Relaxed structures from a DFT study of the reaction C2H4* → CH2CH* + H* on Al/Sc-terminated Al3Sc(111) precovered with 13.8 N per nm²

They can include metastable forms and reference structures, such as a clean host or a free molecule. Learned potentials proposed many of the starting structures, and made any amorphous part.

A slab (Al48N16Sc16), relaxed in rev-vdW-DF2 with the first 32 atoms held:
80
Lattice="11.5808 0 0 -5.7904 10.0292 0 0 0 25" pbc="T T F"
Sc 0 0 6
Al 2.895 0 6
Sc 5.79 0 6
Al 8.686 0 6
Al -1.448 2.507 6
Al 1.448 2.507 6
Al 4.343 2.507 6
Al 7.238 2.507 6
Sc -2.895 5.015 6
Al 0 5.015 6
Sc 2.895 5.015 6
Al 5.79 5.015 6
Al -4.343 7.522 6
Al -1.448 7.522 6
Al 1.448 7.522 6
Al 4.343 7.522 6
Al 1.448 0.836 8.364
Al 4.343 0.836 8.364
Al 7.238 0.836 8.364
Al 10.133 0.836 8.364
Sc 0 3.343 8.364
Al 2.895 3.343 8.364
Sc 5.79 3.343 8.364
Al 8.686 3.343 8.364
Al -1.448 5.85 8.364
Al 1.448 5.85 8.364
Al 4.343 5.85 8.364
Al 7.238 5.85 8.364
Sc -2.895 8.358 8.364
Al 0 8.358 8.364
Sc 2.895 8.358 8.364
Al 5.79 8.358 8.364
Al 4.497 9.165 10.532
Al 0.075 1.61 10.648
Al 1.402 9.199 10.556
Sc 8.786 1.613 10.674
Al 7.342 4.099 10.705
Al 4.333 4.342 10.7
Al -2.812 6.647 10.66
Sc 0.037 6.78 10.73
Al -1.526 9.235 10.696
Al 1.506 4.389 10.796
Al 5.768 1.68 10.91
Al -4.293 9.216 10.856
Sc 2.888 1.836 10.991
Al -1.312 4.211 11.115
Sc 5.924 6.679 11.29
Al 2.881 6.775 11.717
N 4.229 8.29 12.244
Al 2.786 9.558 12.737
N 9.001 1.345 12.774
N 5.776 1.468 12.827
N -4.387 8.883 12.831
Al 7.386 2.261 13.049
N -1.316 4.222 13.042
Al -2.878 9.889 13.106
N 2.72 1.738 13.248
Sc 0.093 9.432 13.155
Sc 5.46 9.987 13.24
Sc -3.069 5.325 13.385
N 6.106 6.018 13.478
Sc 3.146 4.33 13.638
Al 0.108 5.139 13.726
N 2.999 6.403 13.714
Al 9.838 2.61 13.879
Al 4.614 7.231 13.886
Al 4.439 1.721 14.118
Al 1.207 2.379 14.151
N -0.062 6.938 14.156
Al 7.03 7.588 14.206
N 1.821 9.186 14.207
N 7.801 3.553 14.266
N -0.341 1.557 14.437
Al 6.12 4.328 14.403
Al 1.67 7.425 14.383
N -1.576 9.664 14.423
N 1.359 4.119 14.476
N 4.629 3.429 14.745
N -3.027 6.845 14.788
Al -1.563 7.825 14.757
